Relaxed structures from a DFT study of Cl at the Σ5 (210)[001] symmetric tilt grain boundary in fcc Ir

They can include metastable forms and reference structures, such as a clean host or a free molecule. Learned potentials proposed many of the starting structures, and made any amorphous part.

A bicrystal and its third vector (ClIr149), relaxed in r2SCAN:
150
Lattice="9.6125 4.2988 0.0008 0 8.5976 0.0028 -0.0018 0.0087 26.656" pbc="T T T"
Ir 0.003 0.474 1.173
Ir 1.926 4.773 1.173
Ir 5.769 4.773 1.172
Ir 3.848 9.07 1.177
Ir 7.692 9.07 1.174
Ir 0.004 3.012 1.839
Ir 3.849 3.011 1.838
Ir 1.925 7.31 1.84
Ir 5.769 7.31 1.842
Ir 7.693 11.609 1.839
Ir 0.002 5.59 2.749
Ir 7.693 5.59 2.749
Ir 5.77 9.89 2.75
Ir 1.926 1.291 2.75
Ir 3.847 5.59 2.753
Ir 1.924 3.852 3.64
Ir 5.769 3.854 3.636
Ir 3.849 8.149 3.644
Ir 0.002 8.151 3.641
Ir 7.693 8.15 3.643
Ir 3.85 2.15 4.449
Ir 0.004 2.152 4.453
Ir 5.771 6.449 4.453
Ir 1.924 6.45 4.451
Ir 7.693 10.75 4.453
Ir 0.001 4.726 5.325
Ir 3.847 4.726 5.331
Ir 7.693 4.727 5.326
Ir 1.926 9.025 5.33
Ir 5.77 9.025 5.329
Ir 1.924 3.011 6.22
Ir 5.77 3.013 6.219
Ir 0.003 7.311 6.228
Ir 3.847 7.311 6.233
Ir 7.693 7.311 6.228
Ir 0.006 1.306 7.007
Ir 1.923 5.604 7.003
Ir 5.773 5.604 7.009
Ir 3.848 9.905 7.016
Ir 7.691 9.909 7.008
Ir 0.001 3.892 7.917
Ir 3.842 3.897 7.895
Ir 7.693 3.887 7.914
Ir 1.93 8.185 7.917
Ir 5.77 8.184 7.912
Ir 1.928 2.171 8.779
Ir 0.007 6.468 8.779
Ir 3.844 6.465 8.789
Ir 7.697 6.451 8.773
Ir 5.766 10.77 8.778
Ir 0.01 0.461 9.598
Ir 1.929 4.765 9.593
Ir 5.762 4.755 9.604
Ir 7.704 9.049 9.587
Ir 3.85 9.073 9.622
Ir 3.846 3.039 10.495
Ir 1.919 7.312 10.502
Ir 5.788 7.306 10.469
Ir 9.596 7.328 10.489
Ir 7.698 11.618 10.489
Ir 5.816 9.892 11.316
Ir 1.847 1.344 11.36
Ir 3.858 5.548 11.411
Ir 7.692 5.6 11.403
Ir 9.591 9.914 11.396
Ir 5.792 3.827 12.097
Ir 1.879 3.909 12.099
Ir 3.914 8.047 12.058
Ir 7.682 8.142 12.086
Ir 9.607 12.442 12.093
Ir 1.936 6.425 13.299
Ir 5.767 6.389 13.298
Ir 9.557 6.414 13.3
Cl 3.303 10.03 13.3
Ir 7.633 10.667 13.3
Ir 5.784 3.822 14.493
Ir 1.868 3.906 14.496
Ir 3.906 8.043 14.538
Ir 7.674 8.139 14.51
Ir 9.599 12.439 14.502
Ir 1.841 1.341 15.234
Ir 3.852 5.544 15.184
Ir 7.685 5.597 15.192
Ir 9.584 9.912 15.201
Ir 5.809 9.889 15.279
Ir 3.837 3.036 16.1
Ir 1.911 7.309 16.092
Ir 5.78 7.303 16.127
Ir 9.588 7.325 16.107
Ir 7.69 11.615 16.106
Ir 0.003 0.458 16.995
Ir 1.922 4.761 17.001
Ir 5.755 4.751 16.991
Ir 7.697 9.045 17.009
Ir 3.843 9.069 16.979
Ir 1.921 2.168 17.816
Ir 7.689 6.447 17.822
Ir -0.001 6.464 17.814
Ir 3.836 6.461 17.806
Ir 5.758 10.767 17.817
Ir 3.834 3.894 18.701
Ir 7.685 3.884 18.676
Ir 1.923 8.182 18.677
Ir 5.762 8.181 18.683
Ir 9.606 8.188 18.678
Ir -0.001 1.302 19.586
Ir 1.916 5.601 19.59
Ir 5.765 5.6 19.586
Ir 3.841 9.901 19.585
Ir 7.684 9.905 19.587
Ir 1.917 3.007 20.373
Ir 5.762 3.008 20.369
Ir 3.839 7.307 20.36
Ir 7.686 7.307 20.365
Ir 9.608 11.606 20.366
Ir 3.84 4.723 21.265
Ir 7.685 4.724 21.27
Ir 1.919 9.022 21.271
Ir 5.763 9.022 21.267
Ir 9.606 9.021 21.27
Ir 3.843 2.146 22.146
Ir 1.916 6.446 22.143
Ir 5.763 6.445 22.143
Ir 9.609 6.447 22.143
Ir 7.685 10.746 22.143
Ir 3.842 8.145 22.95
Ir 1.917 3.847 22.954
Ir 5.762 3.849 22.952
Ir 7.686 8.146 22.95
Ir 9.607 12.445 22.952
Ir 1.919 1.289 23.844
Ir 3.839 5.587 23.842
Ir 7.685 5.588 23.845
Ir 5.763 9.888 23.845
Ir 9.607 9.887 23.845
Ir 3.843 3.011 24.758
Ir 1.918 7.31 24.755
Ir 5.763 7.309 24.755
Ir 9.609 7.31 24.756
Ir 7.686 11.609 24.758
Ir 1.919 4.766 25.422
Ir 5.762 4.766 25.424
Ir 9.608 4.767 25.423
Ir 3.841 9.064 25.425
Ir 7.685 9.063 25.423
Ir 1.919 2.219 26.631
Ir 3.84 6.527 26.631
Ir 7.687 6.518 26.631
Ir 5.765 10.817 26.631
Ir 9.609 10.816 26.631

A bicrystal and its third vector (Ir150), relaxed in r2SCAN:
150
Lattice="9.6125 4.2988 0 0 8.5976 0 0 0 26.5921" pbc="T T T"
Ir 0 0.473 1.174
Ir 1.922 4.772 1.174
Ir 5.767 4.772 1.174
Ir 3.845 9.07 1.174
Ir 7.69 9.07 1.174
Ir 0 3.012 1.839
Ir 3.845 3.012 1.839
Ir 1.922 7.31 1.839
Ir 5.767 7.31 1.839
Ir 7.69 11.609 1.839
Ir 1.922 1.292 2.749
Ir 0 5.59 2.749
Ir 3.845 5.59 2.749
Ir 7.69 5.59 2.749
Ir 5.767 9.889 2.749
Ir 1.922 3.852 3.643
Ir 5.767 3.852 3.643
Ir 0 8.151 3.643
Ir 3.845 8.151 3.643
Ir 7.69 8.151 3.643
Ir 0 2.152 4.451
Ir 3.845 2.152 4.451
Ir 1.922 6.451 4.451
Ir 5.767 6.451 4.451
Ir 7.69 10.75 4.451
Ir 0 4.728 5.326
Ir 3.845 4.728 5.326
Ir 7.69 4.728 5.326
Ir 1.922 9.027 5.326
Ir 5.767 9.027 5.326
Ir 1.922 3.012 6.23
Ir 5.767 3.012 6.23
Ir 0 7.311 6.23
Ir 3.845 7.311 6.23
Ir 7.69 7.311 6.23
Ir 0 1.307 7.005
Ir 1.922 5.606 7.005
Ir 5.767 5.606 7.005
Ir 3.845 9.905 7.005
Ir 7.69 9.905 7.005
Ir 0 3.889 7.911
Ir 3.845 3.889 7.911
Ir 7.69 3.889 7.911
Ir 1.922 8.187 7.911
Ir 5.767 8.187 7.911
Ir 1.922 2.166 8.786
Ir 0 6.465 8.786
Ir 3.845 6.465 8.786
Ir 7.69 6.465 8.786
Ir 5.767 10.764 8.786
Ir 0 0.467 9.592
Ir 1.922 4.766 9.592
Ir 5.767 4.766 9.592
Ir 3.845 9.065 9.592
Ir 7.69 9.065 9.592
Ir 0 3.025 10.487
Ir 3.845 3.025 10.487
Ir 1.922 7.323 10.487
Ir 5.767 7.323 10.487
Ir 7.69 11.622 10.487
Ir 1.922 1.303 11.398
Ir 0 5.602 11.398
Ir 3.845 5.602 11.398
Ir 7.69 5.602 11.398
Ir 5.767 9.9 11.398
Ir 1.922 3.848 12.063
Ir 5.767 3.848 12.063
Ir 0 8.147 12.063
Ir 3.845 8.147 12.063
Ir 7.69 8.147 12.063
Ir 0 2.097 13.271
Ir 3.845 2.097 13.271
Ir 1.922 6.395 13.271
Ir 5.767 6.395 13.271
Ir 7.69 10.694 13.271
Ir 1.922 3.826 14.47
Ir 5.767 3.826 14.47
Ir 0 8.125 14.47
Ir 3.845 8.125 14.47
Ir 7.69 8.125 14.47
Ir 1.922 1.287 15.135
Ir 0 5.586 15.135
Ir 3.845 5.586 15.135
Ir 7.69 5.586 15.135
Ir 5.767 9.885 15.135
Ir 0 3.007 16.045
Ir 3.845 3.007 16.045
Ir 1.922 7.306 16.045
Ir 5.767 7.306 16.045
Ir 7.69 11.605 16.045
Ir 0 0.447 16.939
Ir 1.922 4.746 16.939
Ir 5.767 4.746 16.939
Ir 3.845 9.045 16.939
Ir 7.69 9.045 16.939
Ir 1.922 2.147 17.747
Ir 0 6.446 17.747
Ir 3.845 6.446 17.747
Ir 7.69 6.446 17.747
Ir 5.767 10.744 17.747
Ir 0 3.87 18.622
Ir 3.845 3.87 18.622
Ir 7.69 3.87 18.622
Ir 1.922 8.169 18.622
Ir 5.767 8.169 18.622
Ir 0 1.287 19.526
Ir 1.922 5.586 19.526
Ir 5.767 5.586 19.526
Ir 3.845 9.885 19.526
Ir 7.69 9.885 19.526
Ir 1.922 2.992 20.301
Ir 5.767 2.992 20.301
Ir 0 7.29 20.301
Ir 3.845 7.29 20.301
Ir 7.69 7.29 20.301
Ir 0 4.709 21.207
Ir 3.845 4.709 21.207
Ir 7.69 4.709 21.207
Ir 1.922 9.008 21.207
Ir 5.767 9.008 21.207
Ir 0 2.132 22.082
Ir 3.845 2.132 22.082
Ir 1.922 6.431 22.082
Ir 5.767 6.431 22.082
Ir 7.69 10.73 22.082
Ir 1.922 3.832 22.888
Ir 5.767 3.832 22.888
Ir 0 8.131 22.888
Ir 3.845 8.131 22.888
Ir 7.69 8.131 22.888
Ir 1.922 1.274 23.783
Ir 0 5.573 23.783
Ir 3.845 5.573 23.783
Ir 7.69 5.573 23.783
Ir 5.767 9.872 23.783
Ir 0 2.996 24.694
Ir 3.845 2.996 24.694
Ir 1.922 7.295 24.694
Ir 5.767 7.295 24.694
Ir 7.69 11.594 24.694
Ir 0 0.451 25.359
Ir 1.922 4.75 25.359
Ir 5.767 4.75 25.359
Ir 3.845 9.049 25.359
Ir 7.69 9.049 25.359
Ir 1.922 2.202 26.567
Ir 0 6.501 26.567
Ir 3.845 6.501 26.567
Ir 7.69 6.501 26.567
Ir 5.767 10.8 26.567

A bicrystal and its third vector (ClIr59), relaxed in r2SCAN:
60
Lattice="5.7675 4.2988 -0.0061 -1.9225 4.2988 0.0006 -0.0234 -0.0065 26.7698" pbc="T T T"
Ir 0.003 0.474 1.178
Ir 1.928 4.773 1.174
Ir 0.002 3.013 1.849
Ir 3.849 3.013 1.843
Ir 0.004 5.593 2.75
Ir 3.849 5.591 2.756
Ir 1.925 3.853 3.64
Ir 3.848 8.152 3.641
Ir 0.004 2.151 4.461
Ir 1.926 6.449 4.454
Ir 0.002 4.726 5.33
Ir 3.847 4.726 5.333
Ir 1.923 3.012 6.22
Ir 3.849 7.313 6.223
Ir 0.005 1.309 7.017
Ir 1.926 5.605 7.014
Ir 0.001 3.889 7.93
Ir 3.846 3.896 7.903
Ir 1.931 2.172 8.767
Ir 3.845 6.466 8.775
Ir 0.006 0.437 9.612
Ir 1.935 4.774 9.614
Ir -0.014 3.007 10.493
Ir 3.849 3.028 10.502
Ir -0.074 5.607 11.332
Ir 3.901 5.578 11.341
Ir 1.923 3.797 12.087
Ir 3.861 8.135 12.144
Ir -0.093 2.079 13.395
Cl 1.532 5.731 13.352
Ir 1.862 3.776 14.618
Ir 3.81 8.111 14.566
Ir -0.122 5.587 15.384
Ir 3.85 5.556 15.367
Ir -0.065 2.982 16.225
Ir 3.794 3.006 16.207
Ir -0.051 0.412 17.112
Ir 1.88 4.749 17.093
Ir 1.875 2.149 17.943
Ir 3.789 6.441 17.932
Ir -0.054 3.865 18.792
Ir 3.791 3.872 18.807
Ir -0.05 1.284 19.703
Ir 1.87 5.58 19.695
Ir 1.868 2.988 20.488
Ir 3.795 7.289 20.485
Ir -0.053 4.703 21.382
Ir 3.792 4.701 21.377
Ir -0.051 2.127 22.261
Ir 1.872 6.425 22.257
Ir 1.871 3.829 23.068
Ir 3.794 8.127 23.068
Ir -0.051 5.569 23.96
Ir 3.794 5.568 23.953
Ir -0.051 2.991 24.874
Ir 3.796 2.99 24.867
Ir -0.052 0.449 25.544
Ir 1.874 4.748 25.538
Ir 1.876 2.196 26.742
Ir 3.795 6.496 26.742

A bicrystal and its third vector (Ir60), relaxed in r2SCAN:
60
Lattice="5.7675 4.2988 0 -1.9225 4.2988 0 0 0 26.5941" pbc="T T T"
Ir 0.002 0.476 1.173
Ir 1.924 4.775 1.173
Ir 0.001 3.015 1.841
Ir 3.846 3.015 1.841
Ir 0.001 5.594 2.749
Ir 3.846 5.594 2.749
Ir 1.923 3.855 3.643
Ir 3.845 8.154 3.643
Ir 0 2.154 4.451
Ir 1.922 6.453 4.451
Ir 0 4.73 5.326
Ir 3.845 4.73 5.326
Ir 1.923 3.015 6.229
Ir 3.845 7.314 6.229
Ir -0.001 1.308 7.006
Ir 1.922 5.607 7.006
Ir 0 3.89 7.912
Ir 3.845 3.89 7.912
Ir 1.922 2.168 8.786
Ir 3.844 6.467 8.786
Ir -0.001 0.468 9.593
Ir 1.922 4.767 9.593
Ir -0.002 3.025 10.488
Ir 3.843 3.025 10.488
Ir -0.001 5.602 11.397
Ir 3.844 5.602 11.397
Ir 1.92 3.849 12.065
Ir 3.842 8.148 12.065
Ir -0.001 2.096 13.273
Ir 1.921 6.395 13.273
Ir 1.921 3.823 14.47
Ir 3.843 8.122 14.47
Ir -0.001 5.582 15.138
Ir 3.844 5.582 15.138
Ir -0.001 3.004 16.046
Ir 3.844 3.004 16.046
Ir 0 0.444 16.94
Ir 1.922 4.743 16.94
Ir 1.923 2.144 17.748
Ir 3.845 6.443 17.748
Ir 0 3.867 18.623
Ir 3.845 3.867 18.623
Ir 0 1.284 19.527
Ir 1.922 5.583 19.527
Ir 1.923 2.99 20.303
Ir 3.846 7.289 20.303
Ir 0 4.708 21.209
Ir 3.845 4.708 21.209
Ir 0.001 2.13 22.083
Ir 1.923 6.429 22.083
Ir 1.923 3.831 22.89
Ir 3.846 8.13 22.89
Ir 0.002 5.572 23.785
Ir 3.847 5.572 23.785
Ir 0.001 2.996 24.694
Ir 3.846 2.996 24.694
Ir 0.003 0.45 25.362
Ir 1.925 4.748 25.362
Ir 1.923 2.203 26.57
Ir 3.846 6.502 26.57

A bicrystal and its third vector (ClIr29), relaxed in r2SCAN:
30
Lattice="3.845 0 -0.0005 1.9225 4.2988 0.0026 -0.0036 0.0175 27.0441" pbc="T T T"
Ir 3.85 0.498 1.174
Ir 3.853 3.029 1.842
Ir 1.928 1.31 2.756
Ir 1.927 3.876 3.636
Ir 3.853 2.17 4.456
Ir 1.926 0.445 5.335
Ir 1.925 3.033 6.216
Ir 3.854 1.327 7.018
Ir 3.85 3.909 7.913
Ir 1.932 2.191 8.769
Ir 3.86 0.466 9.608
Ir 3.84 3.028 10.527
Ir 1.889 1.314 11.28
Ir 1.969 3.849 12.165
Cl 3.093 1.357 13.492
Ir 1.962 3.844 14.818
Ir 1.882 1.308 15.705
Ir 3.831 3.022 16.457
Ir 3.851 0.459 17.376
Ir 1.923 2.185 18.215
Ir 3.842 3.903 19.072
Ir 3.845 1.32 19.966
Ir 1.917 3.025 20.765
Ir 1.918 0.439 21.65
Ir 3.844 2.162 22.529
Ir 1.919 3.867 23.345
Ir 1.92 1.306 24.227
Ir 3.845 3.029 25.144
Ir 3.843 0.486 25.813
Ir 1.919 2.249 27.023

A bicrystal and its third vector (Ir30), relaxed in r2SCAN:
{"group": "Cmc2_1", "cell": {"a": 3.845, "b": 8.598, "c": 26.589}, "sites": [["Ir", "4a", 0, 0.0478, 0.7975], ["Ir", "4a", 0, 0.0499, 0.2003], ["Ir", "4a", 0, 0.1484, 0.8944], ["Ir", "4a", 0, 0.1496, 0.5692], ["Ir", "4a", 0, 0.1504, 0.1034], ["Ir", "4a", 0, 0.1514, 0.4286], ["Ir", "4a", 0, 0.2496, 0.6674], ["Ir", "4a", 0, 0.2519, 0.3304], ["Ir", "4a", 0, 0.256, 0.999], ["Ir", "4a", 0, 0.3479, 0.7635], ["Ir", "4a", 0, 0.3503, 0.2343], ["Ir", "4a", 0, 0.4446, 0.5441], ["Ir", "4a", 0, 0.446, 0.8607], ["Ir", "4a", 0, 0.4472, 0.4537], ["Ir", "4a", 0, 0.4483, 0.137]]}
